Trigonal Sr3Bi2S6 from first principles

Sr3Bi2S6 was built from Sr3Bi2Se6 (R-3m; itself a constructed crystal) by replacing Se by S.

HSE06+D3: hybrid DFT (VASP), gave the structure
r2SCAN+D3(BJ): meta-GGA DFT (VASP), relaxed for itself
MACE-MPA-0+D3(BJ): machine-learned potential, relaxed for itself

Computing times, on virtual CPUs of a shared Intel Xeon server
Method | k-points | One run
HSE06+D3 (VASP) | 3×3×3 | 5.8 min on 16 CPUs
r2SCAN+D3(BJ) (VASP) | 7×7×7 | 2.9 min on 6 CPUs
r2SCAN+rVV10 (VASP) | 7×7×7 | 33 min on 4 CPUs
TASK (VASP) | 7×7×7 | 3.8 min on 4 CPUs
MACE-MPA-0+D3(BJ) | n/a | under 1 s on 1 CPU
One run is the wall time to compute the 11-atom cell from scratch, at fixed geometry with those k-points, plus any analysis of its bands, orbitals and charges, which differs between methods. Semilocal runs correct the energies, forces and stresses of HSE06+D3 (VASP) for a coarse k-mesh, and a single run's time leaves them out.

Spin-orbit coupling is left out of the properties listed below, though the crystal holds Bi. The formation energy's elemental references include the S8 molecule. HSE06+D3 (VASP): In tests on layered crystals, this functional mostly had a layer's own lattice within 1%, but put the layers 2 to 3% too far apart. The HSE06+D3 k-mesh is coarse, which can put its gap about 0.1 eV off.

data_Sr3Bi2S6
_symmetry_space_group_name_H-M 'R-3m'
_symmetry_Int_Tables_number 166
_cell_length_a 4.14
_cell_length_b 4.14
_cell_length_c 59.528
_cell_angle_alpha 90
_cell_angle_beta 90
_cell_angle_gamma 120
loop_
_atom_site_label
_atom_site_fract_x
_atom_site_fract_y
_atom_site_fract_z
S1 0 0 0.0889
S2 0 0 0.1912
S3 0 0 0.3631
Sr1 0 0 0
Sr2 0 0 0.2739
Bi1 0 0 0.4532

At 0 K, MACE-MPA-0+D3(BJ) finds no imaginary vibration in a supercell of 44 atoms.

Band gap (eV): HSE06+D3 gives 1.97, r2SCAN+D3(BJ) gives 1.41
Formation energy (eV/atom): r2SCAN+D3(BJ) gives −1.584, MACE-MPA-0+D3(BJ) gives −1.467
Volume per atom (Å³): HSE06+D3 gives 26.78, r2SCAN+D3(BJ) gives 26.67, MACE-MPA-0+D3(BJ) gives 26.42
Bulk modulus (GPa): MACE-MPA-0+D3(BJ) gives 37
Harmonic-mean electron mass (m_e): r2SCAN+D3(BJ) gives 0.404

In HSE06+D3 the gap is direct; the valence edge is mainly S p; the conduction edge is mainly Bi p and S s. TASK in the program VASP disagrees on the harmonic-mean electron mass, giving 0.524 m_e.